Relaxed structures: Pnma CaZrO3(001) on R-3 CaPtF6(01-12)

2 cells of CaZrO3(001) on 3 of CaPtF6(01-12), with [100] along [01-1-1]; the film is strained by +0.2% and −5.0% in the plane and +1.6% along its normal. The learned potential PET-MAD placed the film on the substrate, for up to three pairs of terminations. DFT then relaxed up to 6 Å on each side of the interface, with the rest of the substrate held and the rest of the film rigid, and the same atoms of each slab alone.

The interface (43 Ca, 90 F, 84 O, 15 Pt and 28 Zr atoms), relaxed in r2SCAN+rVV10:
260
Lattice="0 5.7775 0 -15.2027 0 0 0 0 51.2" pbc="T T F"
F -11.739 0.218 6.54
F -6.671 0.218 6.54
F -1.604 0.218 6.54
F -14.137 0.809 7.608
F -9.07 0.809 7.608
F -4.002 0.809 7.608
F -13.318 3.914 7.557
F -8.251 3.914 7.557
F -3.183 3.914 7.557
Pt -12.578 5.602 8.204
Pt -7.51 5.602 8.204
Pt -2.443 5.602 8.204
Ca -15.062 2.684 8.332
Ca -9.995 2.684 8.332
Ca -4.927 2.684 8.332
F -11.855 1.51 8.847
F -6.787 1.51 8.847
F -1.72 1.51 8.847
F -11.02 4.605 8.786
F -5.953 4.605 8.786
F -0.885 4.605 8.786
F -13.42 5.184 9.943
F -8.353 5.184 9.943
F -3.285 5.184 9.943
F -14.318 2.327 10.366
F -9.25 2.327 10.366
F -4.182 2.327 10.366
F -10.844 0.303 11.438
F -5.777 0.303 11.438
F -0.709 0.303 11.438
F -11.681 2.965 11.398
F -6.614 2.965 11.398
F -1.546 2.965 11.398
Pt -10.135 1.999 12.065
Pt -5.067 1.999 12.065
Pt 0 1.999 12.065
Ca -12.669 4.888 12.065
Ca -7.601 4.888 12.065
Ca -2.534 4.888 12.065
F -13.639 1.044 12.724
F -8.571 1.044 12.724
F -3.504 1.044 12.724
F -14.494 3.704 12.683
F -9.427 3.704 12.683
F -4.359 3.704 12.683
F -10.991 1.666 13.782
F -5.923 1.666 13.782
F -0.856 1.666 13.782
F -11.813 4.555 14.132
F -6.746 4.555 14.132
F -1.678 4.555 14.132
F -13.377 2.516 15.23
F -8.31 2.516 15.23
F -3.242 2.516 15.23
F -14.233 5.176 15.189
F -9.165 5.176 15.189
F -4.098 5.176 15.189
Ca -10.135 1.333 15.849
Ca -5.067 1.333 15.849
Ca 0 1.333 15.849
Pt -12.669 4.221 15.849
Pt -7.601 4.221 15.849
Pt -2.534 4.221 15.849
F -11.961 0.149 16.467
F -6.893 0.149 16.467
F -1.825 0.149 16.467
F -11.105 3.267 16.508
F -6.037 3.267 16.508
F -0.97 3.267 16.508
F -13.525 3.888 17.566
F -8.457 3.888 17.566
F -3.389 3.888 17.566
F -14.347 1 17.916
F -9.279 1 17.916
F -4.212 1 17.916
F -11.699 1.621 18.974
F -6.631 1.621 18.974
F -1.564 1.621 18.974
F -10.843 4.739 19.014
F -5.776 4.739 19.014
F -0.708 4.739 19.014
Pt -10.131 0.671 19.613
Pt -5.07 0.665 19.633
Pt -0.002 0.663 19.62
Ca -12.657 3.554 19.602
Ca -2.558 3.564 19.579
Ca -7.569 3.555 19.665
F -14.488 2.364 20.22
F -9.441 2.378 20.188
F -4.392 2.403 20.174
F -13.632 5.491 20.248
F -3.488 5.505 20.247
F -8.507 5.558 20.165
F -5.88 0.296 21.343
F -0.842 0.345 21.337
F -11.014 0.398 21.336
F -2.003 3.313 21.739
F -7.003 2.742 21.821
F -11.992 3.26 21.815
F -9.447 4.13 22.091
F -14.57 3.93 22.446
F -4.202 1.839 22.713
F -13.543 1.293 22.762
F -4.197 4.548 22.993
Pt -8.14 3.362 23.246
F -7.289 5.076 23.16
F -9.011 1.625 23.251
Pt -13.116 3.075 23.363
Pt -2.96 3.122 23.388
Ca -0.116 0.108 23.49
Ca -10.629 0.147 23.574
F -1.735 1.643 23.683
Ca -5.492 0.413 23.91
F -12.681 4.859 23.991
F -1.694 4.415 24.156
F -11.621 2.257 24.356
F -6.779 2.61 24.535
F -9.379 4.205 24.507
F -14.314 3.006 24.922
F -3.992 2.995 25.065
O -14.843 0.093 25.758
O -3.776 0.087 25.781
O -6.888 5.767 25.83
O -11.044 5.773 25.901
O -9.112 2.224 26.177
O -1.558 2.286 26.239
Ca -1.62 4.595 26.498
Ca -13.005 4.62 26.651
Ca -9.05 4.616 26.681
Zr -7.275 1.672 26.795
Zr -3.397 1.697 26.841
Zr -14.907 1.786 26.834
Zr -10.949 1.738 26.857
Ca -5.282 4.467 26.851
O -12.911 2.25 27.105
O -5.347 2.176 27.241
O -15.165 3.731 27.897
O -10.637 3.63 27.999
O -7.505 3.588 28.003
O -3.162 3.685 27.955
O -7.77 0.758 28.488
O -15.18 0.937 28.604
O -10.657 0.9 28.623
O -2.955 0.852 28.585
O -12.924 5.191 28.869
O -5.333 5.252 28.963
Ca -12.919 1.712 29.63
Ca -9.114 2.295 29.578
Ca -1.517 2.32 29.596
Zr -11.044 4.837 29.623
Zr -7.223 4.835 29.633
Zr -14.813 4.86 29.601
Zr -3.427 4.856 29.63
Ca -5.315 1.724 29.657
O -9.132 4.585 30.3
O -1.516 4.601 30.281
O -14.383 3.156 30.749
O -6.76 3.144 30.779
O -11.51 3.163 30.783
O -3.875 3.152 30.773
O -14.39 0.247 31.324
O -6.789 0.247 31.324
O -11.477 0.252 31.321
O -3.876 0.252 31.321
O -9.127 1.692 31.781
O -1.526 1.692 31.781
Ca -12.933 4.567 32.391
Ca -5.332 4.567 32.391
Zr -14.829 1.973 32.457
Zr -11.029 1.973 32.456
Zr -7.228 1.973 32.457
Zr -3.427 1.973 32.456
Ca -9.123 5.158 32.52
Ca -1.522 5.158 32.52
O -12.931 2.253 33.13
O -5.329 2.253 33.13
O -10.585 3.698 33.589
O -7.671 3.697 33.59
O -2.984 3.698 33.589
O -0.07 3.697 33.59
O -10.585 0.81 34.153
O -7.668 0.811 34.154
O -2.984 0.81 34.153
O -0.067 0.811 34.154
O -12.931 5.14 34.611
O -5.33 5.14 34.611
Ca -9.123 2.27 35.222
Ca -1.522 2.27 35.222
Zr -14.83 4.863 35.286
Zr -11.03 4.863 35.285
Zr -7.228 4.863 35.286
Zr -3.428 4.863 35.285
Ca -12.933 1.679 35.35
Ca -5.332 1.679 35.35
O -9.128 4.584 35.961
O -1.527 4.584 35.961
O -14.39 3.137 36.419
O -11.474 3.14 36.42
O -6.789 3.137 36.419
O -3.873 3.14 36.42
O -14.39 0.247 36.982
O -6.789 0.247 36.982
O -11.477 0.252 36.98
O -3.876 0.252 36.98
O -9.127 1.692 37.439
O -1.526 1.692 37.439
Zr -14.829 1.973 38.116
Zr -11.029 1.973 38.115
Zr -7.228 1.973 38.116
Zr -3.427 1.973 38.115
Ca -12.933 4.567 38.05
Ca -5.332 4.567 38.05
Ca -9.123 5.158 38.179
Ca -1.522 5.158 38.179
O -12.931 2.253 38.789
O -5.329 2.253 38.789
O -10.585 3.698 39.248
O -7.671 3.697 39.249
O -2.984 3.698 39.248
O -0.07 3.697 39.249
O -10.559 0.784 39.781
O -7.698 0.783 39.782
O -2.958 0.784 39.781
O -0.096 0.783 39.782
O -12.929 5.122 40.294
O -5.327 5.122 40.294
Ca -9.129 2.296 40.817
Ca -1.527 2.296 40.817
Ca -12.929 1.655 40.977
Ca -5.328 1.655 40.977
Zr -14.837 4.906 40.978
Zr -11.02 4.907 40.975
Zr -7.236 4.906 40.978
Zr -3.419 4.907 40.975
O -9.128 4.521 41.671
O -1.527 4.521 41.671
O -14.477 3.032 41.951
O -11.383 3.033 41.951
O -6.876 3.032 41.951
O -3.781 3.033 41.951
O -14.5 0.345 42.59
O -11.357 0.346 42.589
O -6.898 0.345 42.59
O -3.756 0.346 42.589
Zr -14.753 2.277 43.771
Zr -11.101 2.278 43.769
Zr -7.152 2.277 43.771
Zr -3.5 2.278 43.769
Ca -9.126 5.145 43.864
Ca -1.525 5.145 43.864
O -9.126 1.673 43.964
O -1.525 1.673 43.964
Ca -12.926 5.191 44.082
Ca -5.325 5.191 44.082
O -12.927 1.687 44.519
O -5.326 1.687 44.519
O -14.866 4.03 44.59
O -10.984 4.029 44.59
O -7.265 4.03 44.59
O -3.382 4.029 44.59

The strained slab of Pnma CaZrO3(001) alone (28 Ca, 84 O and 28 Zr atoms), relaxed in r2SCAN+rVV10:
140
Lattice="0 5.7775 0 -15.2027 0 0 0 0 32" pbc="T T F"
O -14.724 0.04 6.695
O -11.002 0.04 6.693
O -7.123 0.04 6.694
O -3.401 0.04 6.693
O -9.062 2.386 6.767
O -1.461 2.386 6.767
Ca -9.063 4.657 7.205
Ca -1.461 4.657 7.205
O -12.863 2.384 7.341
O -5.262 2.384 7.341
Ca -12.863 4.699 7.425
Ca -5.261 4.699 7.425
Zr -14.84 1.793 7.513
Zr -10.886 1.793 7.513
Zr -7.239 1.793 7.513
Zr -3.284 1.793 7.513
O -15.084 3.719 8.694
O -10.643 3.72 8.694
O -7.482 3.719 8.694
O -3.042 3.72 8.694
O -15.128 1.034 9.329
O -10.595 1.033 9.328
O -7.527 1.034 9.329
O -2.994 1.033 9.328
O -12.863 5.34 9.61
O -5.261 5.34 9.61
Ca -9.062 2.427 10.303
Ca -1.46 2.427 10.303
Zr -14.755 4.951 10.31
Zr -10.97 4.951 10.311
Zr -7.154 4.951 10.31
Zr -3.369 4.951 10.311
Ca -12.862 1.781 10.463
Ca -5.261 1.781 10.463
O -9.062 4.735 10.985
O -1.461 4.735 10.985
O -14.295 3.285 11.496
O -11.429 3.285 11.496
O -6.694 3.285 11.496
O -3.828 3.285 11.496
O -14.322 0.369 12.038
O -11.409 0.374 12.036
O -6.721 0.369 12.038
O -3.808 0.374 12.036
O -9.059 1.814 12.495
O -1.458 1.814 12.495
Ca -12.865 4.689 13.106
Ca -5.264 4.689 13.106
Zr -14.761 2.095 13.172
Zr -10.96 2.095 13.171
Zr -7.16 2.095 13.172
Zr -3.359 2.095 13.171
Ca -9.055 5.28 13.235
Ca -1.454 5.28 13.235
O -12.862 2.375 13.845
O -5.261 2.375 13.845
O -10.517 3.82 14.303
O -7.603 3.819 14.305
O -2.916 3.82 14.303
O -0.002 3.819 14.305
O -10.517 0.931 14.868
O -7.6 0.932 14.869
O -2.916 0.931 14.868
O 0.001 0.932 14.869
O -12.863 5.262 15.326
O -5.262 5.262 15.326
Ca -9.055 2.392 15.937
Ca -1.453 2.392 15.937
Zr -14.762 4.985 16.001
Zr -10.962 4.985 16
Zr -7.16 4.985 16.001
Zr -3.36 4.985 16
Ca -12.865 1.801 16.065
Ca -5.264 1.801 16.065
O -9.06 4.706 16.676
O -1.459 4.706 16.676
O -14.322 3.259 17.134
O -11.406 3.262 17.135
O -6.721 3.259 17.134
O -3.805 3.262 17.135
O -14.322 0.369 17.697
O -11.409 0.374 17.695
O -6.721 0.369 17.697
O -3.808 0.374 17.695
O -9.059 1.814 18.154
O -1.458 1.814 18.154
Zr -14.761 2.095 18.83
Zr -10.96 2.095 18.83
Zr -7.16 2.095 18.83
Zr -3.359 2.095 18.83
Ca -12.865 4.689 18.765
Ca -5.264 4.689 18.765
Ca -9.055 5.28 18.894
Ca -1.454 5.28 18.894
O -12.862 2.375 19.504
O -5.261 2.375 19.504
O -10.517 3.82 19.962
O -7.603 3.819 19.964
O -2.916 3.82 19.962
O -0.002 3.819 19.964
O -10.491 0.906 20.495
O -7.63 0.905 20.497
O -2.89 0.906 20.495
O -0.028 0.905 20.497
O -12.861 5.243 21.009
O -5.259 5.243 21.009
Ca -9.06 2.417 21.532
Ca -1.459 2.417 21.532
Ca -12.861 1.777 21.692
Ca -5.26 1.777 21.692
Zr -14.769 5.028 21.693
Zr -10.952 5.028 21.69
Zr -7.167 5.028 21.693
Zr -3.35 5.028 21.69
O -9.06 4.643 22.386
O -1.459 4.643 22.386
O -14.409 3.154 22.666
O -11.315 3.155 22.665
O -6.808 3.154 22.666
O -3.713 3.155 22.665
O -14.432 0.467 23.305
O -11.289 0.468 23.303
O -6.83 0.467 23.305
O -3.688 0.468 23.303
Zr -14.685 2.399 24.486
Zr -11.033 2.4 24.484
Zr -7.084 2.399 24.486
Zr -3.432 2.4 24.484
Ca -9.058 5.267 24.579
Ca -1.457 5.267 24.579
O -9.058 1.794 24.678
O -1.457 1.794 24.678
Ca -12.858 5.313 24.797
Ca -5.257 5.313 24.797
O -12.859 1.808 25.233
O -5.258 1.808 25.233
O -14.798 4.152 25.305
O -10.916 4.151 25.305
O -7.197 4.152 25.305
O -3.314 4.151 25.305
